Relaxed structures from a DFT study of one HF molecule in hydrogenated amorphous silicon carbide (SiC:H) with 42% H (modelled as Si40C44H60)

They can include metastable forms, forms that only their symmetry keeps from distorting, and reference structures, such as a clean host or a free molecule. Many lattices were held, and may come from another functional. Learned potentials proposed many of the starting structures, and made any amorphous part.

A cell of the film with one added HF (44 C, 1 F, 61 H and 40 Si atoms), relaxed in r2SCAN+rVV10:
146
Lattice="11.2553 -0.079 0.1815 -0.0796 11.4437 -0.0946 0.1815 -0.0948 11.2771" pbc="T T T"
Si 0.401 6.769 0.039
C 0.785 2.988 0.054
H 6.091 7.761 0.104
C 2.01 5.879 0.33
C 6.625 2.818 0.373
C 1.694 0.093 0.614
H 9.585 5.564 0.576
H 1.778 8.861 0.677
H 3.25 3.552 0.883
H 2.731 6.425 0.945
Si 7.898 1.582 1.01
Si 1.91 4.173 0.99
H 4.348 9.983 1.01
C 9.37 2.808 1.093
H 4.458 1.684 1.215
H 6.396 3.509 1.2
Si 8.837 7.982 1.165
Si 11.014 11.252 1.209
H 7.622 5.78 1.332
Si 11.006 2.042 1.572
C 10.703 7.641 1.554
C 8.04 9.68 1.628
H 8.988 3.666 1.661
H 6.976 9.427 1.764
H 11.209 8.545 1.899
C 7.83 6.624 2.004
H 2.373 8.392 1.988
C 4.195 1.414 2.239
Si 2.378 0.743 2.27
H 6.862 7.002 2.346
H 10.693 6.966 2.424
H 5.399 10.366 2.524
C 7.406 0.955 2.778
C 0.872 1.861 2.831
H 4.026 4.188 2.768
C 1.477 4.637 2.78
H 0.424 4.974 2.755
F 2.68 8.045 2.818
H 8.352 6.231 2.885
Si 5.546 0.34 3.049
H 2.068 5.52 3.045
C 10.442 10.8 2.991
Si 8.5 10.888 3.039
Si 4.298 2.89 3.428
H 8.567 3.411 3.541
H 9.669 8.154 3.828
H 2.136 10.082 3.803
C 2.024 11.17 3.773
Si 1.442 3.186 3.921
Si 0.373 0.512 4.011
Si 7.548 2.416 3.956
Si 10.156 9.459 4.343
C 5.87 3.122 4.36
H 6.073 5.895 4.355
H 6.985 8.203 4.634
C 2.998 2.469 4.707
C 5.032 0.327 4.879
C 8.641 10.402 4.876
Si 3.158 0.589 5.126
H 9.797 4.698 5.112
H 3.301 5.446 5.136
H 5.21 10.782 5.168
Si 5.735 4.765 5.258
H 0.877 8.572 5.354
Si 5.862 1.796 5.725
C 7.809 1.86 5.731
Si 7.617 9.075 5.665
Si 0.096 3.092 5.751
H 10.219 6.644 5.807
C 11.206 9.006 5.835
C 10.968 1.082 5.933
C 3.951 4.985 5.895
Si 9.104 0.492 6.102
C 9.889 4.167 6.066
H 0.236 9.986 6.207
Si 3.241 3.297 6.335
H 4.408 8.316 6.548
Si 8.278 3.456 6.648
H 6.229 10.959 6.648
H 4.016 5.706 6.715
C 6.818 4.75 6.8
H 10.16 4.924 6.81
Si 10.212 7.707 6.84
C 6.564 9.951 6.839
C 2.574 0.264 6.949
H 2.501 8.988 6.922
C 1.472 3.083 7.103
C 8.41 8.105 7.142
C 4.785 2.369 7.176
Si 1.029 1.228 7.278
H 2.804 7.144 7.512
Si 5.243 8.994 7.572
Si 7.304 6.495 7.734
C 8.773 0.044 7.899
H 0.182 6.102 7.852
Si 2.634 10.1 7.878
H 8.662 2.943 7.988
H 1.251 3.622 8.034
Si 3.979 0.88 8.067
Si 5.786 3.695 8.093
Si 7.875 9.849 8.122
H 7.925 0.69 8.195
H 2.371 5.738 8.414
C 10.975 6.958 8.406
H 10.484 9.778 8.438
C 4.398 10.49 8.415
C 2.726 6.774 8.541
H 9.587 0.338 8.551
C 5.924 7.526 8.637
H 8.398 4.481 8.733
H 6.762 2.913 8.89
C 0.499 0.856 9.067
C 8.203 5.502 9.055
H 3.019 2.675 9.182
Si 4.466 6.533 9.308
Si 1.2 7.694 9.258
H 10.843 1.357 9.441
C 4.821 4.698 9.351
C 1.596 9.557 9.383
H 3.85 4.221 9.511
Si 11.259 10.453 9.511
C 3.307 1.709 9.623
H 10.149 3.066 9.587
Si 9.681 6.351 9.693
C 7.169 9.951 9.931
H 7.571 5.422 9.953
Si 5.36 10.588 10.021
H 9.285 8.609 10.089
Si 7.008 8.114 10.173
H 4.113 1.953 10.321
H 5.356 4.528 10.297
H 5.561 0.559 10.515
Si 1.707 1.374 10.5
C 8.811 7.741 10.544
H 2.612 5.73 10.605
H 4.371 6.903 10.732
H 7.297 3.305 10.864
Si 10.581 3.517 10.937
C 10.495 5.352 11.038
H 4.46 8.602 11.111
Si 2.448 9.884 11.061
C 10.271 10.35 11.079
H 5.87 2.349 11.246
C 4.291 9.679 11.237
H 10.422 9.287 11.293
Si 8.381 10.656 11.299

A cell of the film with one added HF (44 C, 1 F, 61 H and 40 Si atoms), relaxed in r2SCAN+rVV10:
146
Lattice="11.2553 -0.079 0.1815 -0.0796 11.4437 -0.0946 0.1815 -0.0948 11.2771" pbc="T T T"
C 0.793 2.987 0.046
Si 0.402 6.777 0.042
H 6.087 7.761 0.104
C 2.012 5.894 0.341
C 6.63 2.817 0.369
C 1.695 0.09 0.608
H 9.591 5.559 0.579
H 1.765 8.85 0.683
H 3.269 3.563 0.85
Si 7.904 1.583 1.005
Si 1.925 4.174 0.972
H 2.707 6.457 0.973
H 4.338 9.966 1.008
C 9.376 2.807 1.088
H 4.459 1.683 1.208
H 6.397 3.506 1.196
Si 8.835 7.982 1.166
Si 11.019 11.251 1.207
H 7.607 5.788 1.325
Si 11.014 2.043 1.566
C 10.697 7.637 1.558
C 8.039 9.68 1.629
H 8.994 3.668 1.653
H 6.975 9.43 1.763
H 11.217 8.531 1.909
C 7.826 6.625 2.002
C 4.197 1.411 2.232
Si 2.379 0.738 2.259
H 6.864 7.004 2.357
H 10.68 6.951 2.419
H 5.405 10.367 2.516
H 0.444 4.964 2.738
C 7.41 0.956 2.773
C 0.878 1.856 2.826
H 4.032 4.183 2.759
C 1.495 4.619 2.76
H 8.352 6.219 2.876
Si 5.549 0.341 3.041
H 2.085 5.493 3.049
C 10.442 10.8 2.991
Si 8.5 10.89 3.036
Si 4.302 2.886 3.422
H 8.573 3.412 3.537
H 2.129 10.073 3.786
C 2.027 11.164 3.765
Si 1.447 3.182 3.914
H 9.694 8.147 3.85
Si 0.376 0.513 4.007
Si 7.553 2.416 3.952
Si 10.154 9.47 4.349
C 5.875 3.118 4.354
H 6.092 5.888 4.354
H 6.979 8.206 4.639
C 3.003 2.462 4.701
C 5.036 0.323 4.871
C 8.635 10.405 4.874
Si 3.162 0.584 5.122
H 9.794 4.707 5.114
H 3.313 5.424 5.132
H 5.219 10.779 5.159
Si 5.744 4.759 5.257
F 1.172 6.15 5.373
H 0.241 6.393 5.426
H 0.883 8.643 5.437
Si 5.865 1.793 5.72
C 7.814 1.861 5.727
Si 0.107 3.099 5.745
Si 7.609 9.085 5.666
H 10.198 6.703 5.827
C 10.97 1.086 5.929
C 3.969 4.976 5.889
C 11.188 9.053 5.869
Si 9.107 0.496 6.1
C 9.895 4.174 6.067
H 0.173 10.051 6.232
Si 3.246 3.295 6.328
H 4.412 8.311 6.543
Si 8.283 3.455 6.647
H 4.016 5.703 6.705
H 6.217 10.964 6.652
C 6.826 4.746 6.799
H 10.154 4.92 6.827
C 6.557 9.957 6.84
C 2.575 0.259 6.943
Si 10.2 7.775 6.897
H 2.507 8.982 6.92
C 1.478 3.079 7.098
C 8.395 8.112 7.146
C 4.79 2.361 7.171
Si 1.033 1.227 7.275
H 2.787 7.125 7.505
Si 5.239 8.993 7.572
Si 7.298 6.49 7.738
H 0.174 6.122 7.834
C 8.773 0.048 7.897
Si 2.631 10.095 7.877
H 8.673 2.944 7.985
H 1.257 3.626 8.024
Si 3.98 0.873 8.062
Si 5.788 3.688 8.088
Si 7.862 9.862 8.127
H 7.929 0.699 8.191
H 2.362 5.731 8.423
C 10.966 6.966 8.414
C 4.395 10.485 8.415
H 9.588 0.337 8.55
C 2.72 6.768 8.54
H 10.466 9.772 8.452
C 5.921 7.523 8.635
H 8.395 4.479 8.738
H 6.766 2.91 8.887
C 0.498 0.851 9.063
C 8.201 5.5 9.059
H 3.018 2.67 9.174
C 4.819 4.692 9.341
Si 4.461 6.528 9.302
Si 1.202 7.696 9.261
H 10.845 1.356 9.437
C 1.592 9.555 9.376
H 3.845 4.218 9.493
Si 11.26 10.449 9.514
C 3.308 1.705 9.616
H 10.156 3.07 9.581
Si 9.677 6.35 9.701
C 7.165 9.953 9.932
H 7.567 5.421 9.957
Si 5.349 10.583 10.025
H 9.284 8.608 10.092
Si 7.004 8.114 10.174
H 4.115 1.951 10.312
H 5.346 4.518 10.291
H 5.553 0.554 10.52
Si 1.711 1.366 10.496
C 8.807 7.741 10.546
H 2.634 5.774 10.625
H 4.377 6.891 10.727
H 7.302 3.306 10.861
Si 10.589 3.517 10.932
C 10.499 5.352 11.039
H 4.452 8.592 11.105
Si 2.432 9.854 11.078
C 10.271 10.348 11.082
H 5.876 2.346 11.239
C 4.283 9.668 11.234
H 10.424 9.285 11.296
Si 8.382 10.656 11.299

A cell of the film with one added HF (44 C, 1 F, 61 H and 40 Si atoms), relaxed in r2SCAN+rVV10:
146
Lattice="11.2553 -0.079 0.1815 -0.0796 11.4437 -0.0946 0.1815 -0.0948 11.2771" pbc="T T T"
C 0.836 2.967 0.049
Si 0.438 6.753 0.039
H 6.127 7.737 0.098
C 6.669 2.79 0.36
C 2.049 5.88 0.358
C 1.736 0.063 0.601
H 9.626 5.534 0.57
H 1.796 8.825 0.68
H 3.304 3.548 0.87
Si 7.944 1.556 0.998
Si 1.96 4.16 0.985
H 2.732 6.445 1.003
H 4.378 9.904 1.004
C 9.416 2.781 1.084
H 4.496 1.662 1.202
H 6.43 3.478 1.185
Si 8.871 7.957 1.157
Si 11.058 11.224 1.198
H 7.697 5.733 1.354
Si 11.053 2.015 1.562
C 10.729 7.61 1.553
C 8.075 9.655 1.62
H 9.035 3.641 1.651
H -0.005 8.581 1.726
H 7.01 9.406 1.754
C 7.851 6.609 1.998
C 4.235 1.388 2.226
Si 2.418 0.71 2.253
H 6.857 6.984 2.26
H 10.71 6.923 2.413
H 5.44 10.341 2.5
C 7.447 0.93 2.766
C 0.915 1.827 2.823
H 4.065 4.161 2.771
C 1.531 4.606 2.783
H 0.483 4.959 2.761
H 8.331 6.267 2.923
Si 5.587 0.312 3.03
C 10.479 10.771 2.981
Si 8.539 10.861 3.029
H 2.14 5.474 3.056
Si 4.334 2.856 3.418
H 8.604 3.389 3.531
F 4.203 7.344 3.453
H 4.899 6.831 3.835
H 9.703 8.124 3.823
H 2.179 10.042 3.77
C 2.068 11.132 3.755
Si 7.59 2.388 3.945
Si 1.484 3.148 3.915
Si 0.415 0.476 3.999
C 5.909 3.093 4.349
Si 10.191 9.43 4.333
H 6.086 5.862 4.355
H 7.017 8.174 4.631
C 3.04 2.429 4.7
C 5.076 0.293 4.862
C 8.677 10.372 4.867
Si 3.2 0.547 5.116
H 9.845 4.663 5.097
H 3.327 5.397 5.132
H 5.261 10.748 5.145
Si 5.761 4.709 5.271
H 0.914 8.544 5.355
Si 5.904 1.758 5.715
C 7.851 1.831 5.719
Si 0.138 3.055 5.743
Si 7.654 9.049 5.661
H 10.254 6.616 5.799
C 11.241 8.978 5.828
C 11.01 1.047 5.924
C 3.981 4.946 5.892
Si 9.145 0.461 6.093
C 9.933 4.135 6.053
H 0.269 9.958 6.2
Si 3.278 3.252 6.33
H 4.455 8.279 6.538
Si 8.322 3.426 6.636
H 6.262 10.93 6.644
H 4.039 5.668 6.711
C 6.86 4.723 6.789
H 10.205 4.893 6.795
Si 10.249 7.678 6.835
C 6.6 9.923 6.833
C 2.616 0.228 6.938
H 2.549 8.954 6.913
C 1.513 3.047 7.096
C 8.447 8.077 7.134
C 4.83 2.332 7.166
Si 1.071 1.191 7.271
H 2.84 7.107 7.514
Si 5.281 8.963 7.567
Si 7.344 6.472 7.729
H 0.219 6.07 7.844
C 8.81 0.018 7.891
Si 2.671 10.063 7.874
H 8.702 2.916 7.976
H 1.293 3.585 8.028
Si 4.02 0.84 8.06
Si 5.826 3.659 8.085
Si 7.911 9.824 8.118
H 7.961 0.664 8.183
H 2.409 5.704 8.425
C 11.014 6.927 8.398
H 10.516 9.754 8.43
C 4.436 10.456 8.411
H 9.623 0.312 8.543
C 2.765 6.741 8.545
C 5.963 7.495 8.632
H 8.442 4.454 8.72
H 6.811 2.885 8.877
C 8.244 5.473 9.045
C 0.541 0.826 9.061
H 3.06 2.642 9.169
C 4.858 4.662 9.336
Si 4.508 6.499 9.305
Si 1.236 7.667 9.255
H 10.886 1.329 9.432
C 1.632 9.526 9.371
H 3.881 4.192 9.485
Si 11.3 10.422 9.503
C 3.35 1.678 9.612
H 10.2 3.041 9.579
Si 9.721 6.322 9.687
H 7.61 5.388 9.942
C 7.206 9.924 9.924
Si 5.389 10.548 10.024
H 9.323 8.579 10.083
Si 7.046 8.087 10.169
H 4.157 1.924 10.307
H 5.381 4.482 10.287
H 5.587 0.519 10.523
Si 1.752 1.343 10.495
C 8.848 7.712 10.537
H 2.686 5.76 10.648
H 4.426 6.852 10.732
H 7.343 3.28 10.854
Si 10.631 3.493 10.93
C 10.538 5.326 11.032
H 4.479 8.551 11.084
Si 2.47 9.824 11.074
C 10.31 10.321 11.071
H 5.919 2.315 11.226
C 4.321 9.628 11.226
H 10.463 9.258 11.288
Si 8.422 10.628 11.29

A cell of the film with one added HF (44 C, 1 F, 61 H and 40 Si atoms), relaxed in r2SCAN+rVV10:
146
Lattice="11.2553 -0.079 0.1815 -0.0796 11.4437 -0.0946 0.1815 -0.0948 11.2771" pbc="T T T"
C 0.788 2.984 0.042
Si 0.383 6.765 0.035
H 6.099 7.777 0.067
C 6.622 2.811 0.365
C 1.997 5.892 0.352
H 9.563 5.546 0.538
C 1.691 0.083 0.599
H 1.763 8.846 0.683
H 3.253 3.56 0.873
H 7.307 5.977 0.939
Si 7.895 1.57 0.992
Si 1.908 4.172 0.982
H 2.681 6.462 0.99
H 4.345 9.966 0.994
C 9.368 2.795 1.075
Si 8.813 7.966 1.101
H 4.453 1.673 1.201
H 6.396 3.496 1.196
Si 11.014 11.242 1.194
C 10.66 7.614 1.542
Si 11.005 2.033 1.556
H 8.983 3.656 1.637
C 8.022 9.659 1.604
H 6.957 9.418 1.739
C 7.756 6.546 1.762
H 11.17 8.509 1.906
Si 2.371 0.728 2.249
C 4.189 1.398 2.224
H 8.342 5.857 2.374
H 6.928 6.92 2.375
H 10.616 6.927 2.401
H 5.392 10.351 2.506
C 7.4 0.94 2.76
C 0.869 1.846 2.818
H 4.017 4.17 2.768
C 1.475 4.619 2.78
H 0.424 4.965 2.761
Si 5.542 0.325 3.03
C 10.435 10.789 2.972
Si 8.495 10.87 3.016
H 2.075 5.492 3.055
Si 4.287 2.865 3.417
H 8.564 3.396 3.526
C 2.021 11.147 3.749
H 9.681 8.143 3.809
H 2.118 10.057 3.761
Si 7.548 2.399 3.942
Si 1.432 3.163 3.919
Si 0.367 0.494 3.994
C 5.862 3.102 4.347
Si 10.151 9.447 4.326
H 5.992 5.866 4.364
H 7.441 6.124 4.389
F 8.379 6.125 4.551
H 6.899 8.259 4.61
C 2.992 2.439 4.698
C 5.03 0.304 4.862
C 8.634 10.389 4.853
Si 3.153 0.558 5.113
H 3.273 5.4 5.133
H 5.219 10.762 5.15
H 9.812 4.685 5.18
Si 5.7 4.703 5.285
H 0.883 8.606 5.371
Si 7.604 9.072 5.644
Si 5.862 1.767 5.714
C 7.808 1.842 5.714
Si 0.097 3.065 5.757
H 10.332 6.617 5.813
C 11.197 9.022 5.83
C 10.97 1.057 5.918
C 3.925 4.952 5.896
Si 9.105 0.475 6.081
C 9.902 4.132 6.117
H 0.201 10.009 6.203
Si 3.23 3.254 6.333
H 4.417 8.309 6.517
Si 8.273 3.429 6.65
H 6.231 10.957 6.65
H 3.983 5.673 6.716
C 6.8 4.721 6.798
Si 10.226 7.692 6.818
C 6.565 9.947 6.83
C 2.57 0.234 6.934
H 10.169 4.87 6.881
H 2.502 8.96 6.917
C 1.476 3.049 7.101
C 8.408 8.079 7.097
C 4.784 2.34 7.166
Si 1.027 1.197 7.269
H 2.794 7.127 7.517
Si 5.243 8.984 7.552
Si 7.303 6.48 7.708
H 0.194 6.105 7.829
C 8.78 0.032 7.877
Si 2.628 10.074 7.872
H 8.606 2.9 7.996
H 1.255 3.59 8.031
Si 3.974 0.851 8.055
Si 5.772 3.669 8.095
Si 7.881 9.84 8.101
H 7.934 0.676 8.178
H 2.366 5.724 8.43
C 10.983 6.956 8.392
H 10.477 9.765 8.431
C 4.393 10.468 8.4
H 9.598 0.323 8.524
C 2.723 6.761 8.549
C 5.922 7.511 8.611
H 8.404 4.467 8.709
H 6.743 2.895 8.903
C 8.209 5.49 9.025
C 0.497 0.838 9.059
H 3.021 2.655 9.167
C 4.801 4.68 9.339
Si 4.468 6.521 9.3
Si 1.194 7.687 9.258
H 10.842 1.342 9.427
C 1.592 9.545 9.374
H 3.818 4.222 9.483
Si 11.258 10.436 9.504
C 3.306 1.69 9.608
H 10.153 3.048 9.569
Si 9.687 6.343 9.661
H 7.575 5.41 9.922
C 7.168 9.95 9.904
H 9.297 8.611 10.012
Si 5.354 10.573 10.007
Si 7.012 8.115 10.133
H 4.115 1.931 10.303
H 5.318 4.494 10.292
H 5.555 0.546 10.496
Si 1.707 1.359 10.49
C 8.821 7.753 10.48
H 2.633 5.773 10.642
H 4.392 6.881 10.728
H 7.293 3.303 10.859
Si 10.581 3.507 10.919
C 10.488 5.341 11.013
H 4.456 8.588 11.096
Si 2.432 9.847 11.072
C 10.266 10.338 11.07
H 5.866 2.344 11.237
C 4.286 9.664 11.221
H 10.415 9.275 11.285
Si 8.376 10.643 11.28

A cell of the film with one added HF (44 C, 1 F, 61 H and 40 Si atoms), relaxed in r2SCAN+rVV10:
146
Lattice="11.3069 0.6532 0.2007 0.643 11.8084 0.0345 0.1989 0.0314 11.1319" pbc="T T T"
C 3.989 2.854 0.402
Si 8.937 5.26 0.351
H 11.128 6.174 0.544
H 3.048 10.384 0.492
H 3.59 1.861 0.614
C 10.32 12.177 0.558
H 1.627 6.1 0.694
Si 9.092 2.148 0.805
C 7.171 2.274 0.775
Si 5.681 5.442 0.943
H 5.402 6.91 0.937
Si 1.453 8.516 0.891
C 10.85 9.27 1.06
Si 6.555 0.584 1.237
C 10.324 6.093 1.285
H 1.539 4.366 1.424
C 7.438 5.129 1.618
H 5.533 10.264 1.658
H 5.207 0.717 1.808
Si 3.956 4.051 1.823
C 8.18 8.25 1.856
Si 10.066 7.824 2.044
Si 10.061 10.933 2.008
H 10.703 5.444 2.08
H 3.011 1.054 2.199
Si 7.503 3.353 2.294
C 2.188 4.485 2.295
C 9.301 2.821 2.531
C 8.216 11.42 2.538
H 10.091 3.569 2.618
C 2.144 8.512 2.618
H 2.073 5.487 2.71
Si 7.552 6.65 2.682
C 5.614 9.981 2.718
H 2.789 7.646 2.813
H 5.017 9.07 2.798
H 2.744 9.415 2.786
H 1.852 3.765 3.05
Si 7.487 9.736 3.012
C 3.438 1.1 3.204
H 9.412 2.097 3.339
H 0.445 6.213 3.278
Si 4.613 2.606 3.455
H 5.327 5.871 3.489
C 6.528 2.498 3.595
H 5.395 7.619 3.634
H 8.668 6.436 3.651
C 5.992 6.714 3.725
C 10.999 7.613 3.781
Si 0.719 8.55 3.805
C 10.891 10.674 3.753
Si 4.832 11.298 3.849
H 2.587 1.293 3.878
H 11.5 11.567 3.983
Si 7.084 0.749 4.064
H 8.059 4.905 4.561
H 3.786 10.575 4.639
H 3.309 5.61 4.793
F 0.515 0.72 4.88
C 8.033 9.652 4.915
H 0.937 4.322 4.973
C 6.138 11.933 4.994
H 9.283 1.32 5.153
C 4.502 3.202 5.217
H 1.294 8.698 5.173
Si 9.637 10.691 5.21
Si 6.398 3.357 5.25
C 8.457 0.628 5.353
C 7.463 4.856 5.488
Si 6.59 6.502 5.47
H 1.441 2.794 5.633
Si 10.39 7.178 5.607
H 0.364 0.305 5.729
Si 3.257 4.46 5.75
C 1.471 3.875 5.824
Si 8.277 8.032 5.84
Si 6.709 10.516 6.044
Si 4.88 1.532 6.071
H 9.467 3.342 6.123
H 2.609 0.787 6.276
H 11.464 7.904 6.333
H 5.624 9.518 6.302
H 5.473 6.58 6.445
C 6.536 2.149 6.639
Si 8.807 4.526 6.75
C 3.379 0.996 7.03
H 10.93 9.512 7.008
C 10.22 10.342 6.995
Si 7.774 0.858 7.1
H 3.626 5.05 7.059
C 10.164 5.816 7.069
H 0.811 11.711 7.093
H 11.077 2.549 7.26
Si 0.421 4.181 7.367
H 2.65 7.996 7.479
H 4.152 11.893 7.647
H 2.989 1.781 7.688
C 8.353 8.15 7.712
C 7.427 11.156 7.691
H 5.456 4.282 7.829
Si 11.03 11.643 8.048
Si 6.416 3.177 8.074
Si 8.742 9.864 8.135
C 11.1 3.164 8.162
H 7.379 7.924 8.16
H 11.499 8.427 8.239
H 6.533 6.265 8.323
C 8.062 4.008 8.386
H 3.179 10.606 8.497
H 0.554 2.056 8.613
Si 9.656 7.012 8.553
C 2.758 7.905 8.571
C 9.011 1.006 8.684
H 2.477 4.296 8.732
C 1.511 4.815 8.821
H 3.816 7.671 8.762
H 4.611 2.164 9.045
Si 9.457 2.924 9.058
C 11.214 7.893 9.16
Si 6.486 11.927 9.226
C 5.675 1.978 9.257
Si 7.297 5.475 9.313
Si 1.618 6.618 9.345
Si 2.37 9.633 9.259
H 5.144 11.297 9.341
C 11.874 10.783 9.439
H 1.021 4.366 9.705
H 5.022 4.899 9.883
C 9.135 9.776 9.976
C 8.625 6.536 10.134
Si 10.86 9.362 10.244
H 0.881 0.767 10.293
Si 9.186 11.641 10.325
C 5.981 4.737 10.398
H 3.617 3.282 10.679
H 6.716 8.545 10.694
Si 0.92 11.256 10.677
Si 5.935 2.883 10.833
C 9.807 3.569 10.814
C 7.372 11.574 10.802
H 10.903 3.676 10.89
Si 8.167 8.331 10.969
H 7.185 10.52 11.003
C 2.125 6.926 11.146
C 2.34 10.056 11.127
H 3.231 6.92 11.156

A cell of the film with one added HF (44 C, 1 F, 61 H and 40 Si atoms), relaxed in r2SCAN+rVV10:
146
Lattice="11.3069 0.6532 0.2007 0.643 11.8084 0.0345 0.1989 0.0314 11.1319" pbc="T T T"
Si 8.939 5.264 0.347
C 3.987 2.849 0.403
H 11.122 6.191 0.521
H 3.042 10.404 0.497
H 3.581 1.858 0.619
C 10.309 12.184 0.554
H 1.628 6.113 0.7
Si 9.068 2.146 0.785
C 7.162 2.269 0.773
Si 5.681 5.44 0.942
H 5.408 6.909 0.939
Si 1.456 8.53 0.89
C 10.852 9.28 1.063
Si 6.554 0.573 1.237
C 10.33 6.1 1.276
H 1.549 4.364 1.401
C 7.441 5.126 1.616
H 5.537 10.258 1.66
H 5.21 0.716 1.815
Si 3.956 4.045 1.822
C 8.184 8.247 1.857
Si 10.072 7.83 2.042
Si 10.071 10.939 2.009
F 0.545 0.964 2.126
H 10.733 5.454 2.062
H 3.014 1.05 2.209
Si 7.484 3.351 2.279
C 2.183 4.467 2.284
H 10.985 2.025 2.362
C 9.31 2.831 2.531
C 8.222 11.419 2.54
C 2.149 8.518 2.617
H 10.006 3.665 2.655
H 2.058 5.457 2.723
Si 7.557 6.648 2.682
C 5.622 9.977 2.72
H 2.793 7.649 2.806
H 5.025 9.067 2.803
H 2.749 9.42 2.785
H 1.843 3.721 3.012
Si 7.495 9.734 3.014
C 3.454 1.096 3.207
H 0.451 6.221 3.276
H 9.351 2.174 3.403
Si 4.621 2.603 3.455
H 5.334 5.864 3.49
C 6.539 2.498 3.597
H 8.675 6.427 3.647
H 5.399 7.612 3.634
C 5.997 6.708 3.726
C 11.003 7.617 3.779
Si 0.727 8.553 3.807
C 10.904 10.685 3.763
H 2.6 1.296 3.879
Si 4.842 11.294 3.85
H 11.524 11.571 3.994
Si 7.092 0.744 4.067
H 8.063 4.905 4.561
H 3.797 10.571 4.641
H 3.285 5.594 4.781
C 8.042 9.651 4.915
H 0.931 4.24 4.964
C 6.148 11.93 4.995
H 9.3 1.311 5.176
C 4.508 3.2 5.215
H 1.302 8.69 5.174
Si 9.648 10.689 5.221
Si 6.403 3.356 5.253
C 8.463 0.627 5.358
C 7.47 4.854 5.49
Si 6.597 6.5 5.471
Si 10.398 7.179 5.608
H 1.472 2.746 5.689
Si 3.253 4.448 5.743
C 1.473 3.836 5.831
Si 8.284 8.032 5.842
Si 6.717 10.513 6.045
Si 4.883 1.528 6.071
H 9.477 3.342 6.128
H 2.606 0.749 6.296
H 11.475 7.902 6.332
H 5.631 9.514 6.298
H 5.478 6.576 6.445
C 6.539 2.146 6.638
Si 8.814 4.526 6.754
C 3.385 0.988 7.033
H 3.618 5.048 7.049
H 10.934 9.513 7.016
C 10.217 10.336 7.004
H 0.774 11.731 7.023
Si 7.779 0.855 7.109
C 10.172 5.815 7.068
H 11.106 2.519 7.293
Si 0.423 4.174 7.372
H 2.648 8.007 7.481
H 2.987 1.777 7.682
C 8.353 8.145 7.714
C 7.43 11.153 7.693
H 4.172 11.897 7.664
H 5.456 4.279 7.828
Si 11.054 11.662 8.023
Si 6.418 3.175 8.072
Si 8.748 9.86 8.136
C 11.104 3.163 8.176
H 7.379 7.917 8.16
H 11.501 8.429 8.241
H 6.529 6.264 8.326
C 8.063 4.008 8.386
H 3.18 10.614 8.498
H 0.551 2.073 8.647
Si 9.66 7.014 8.554
C 2.757 7.916 8.573
C 9.005 1.005 8.688
H 2.485 4.304 8.729
C 1.518 4.82 8.819
H 3.816 7.685 8.764
H 4.61 2.16 9.04
Si 9.456 2.917 9.057
C 11.216 7.897 9.163
Si 6.486 11.922 9.225
C 5.674 1.974 9.252
Si 7.298 5.475 9.313
Si 1.621 6.626 9.346
Si 2.366 9.647 9.261
H 5.144 11.292 9.341
C 11.87 10.796 9.44
H 1.032 4.37 9.704
H 5.022 4.899 9.883
C 9.135 9.775 9.977
C 8.625 6.536 10.134
Si 10.865 9.374 10.239
H 0.873 0.779 10.276
Si 9.185 11.641 10.317
C 5.981 4.734 10.397
H 3.611 3.278 10.683
H 6.718 8.542 10.697
Si 0.923 11.273 10.682
Si 5.927 2.879 10.828
C 9.803 3.57 10.819
C 7.37 11.57 10.801
H 10.9 3.665 10.899
Si 8.171 8.333 10.968
H 7.182 10.515 11.001
C 2.127 6.936 11.147
C 2.339 10.07 11.128
H 3.232 6.93 11.158
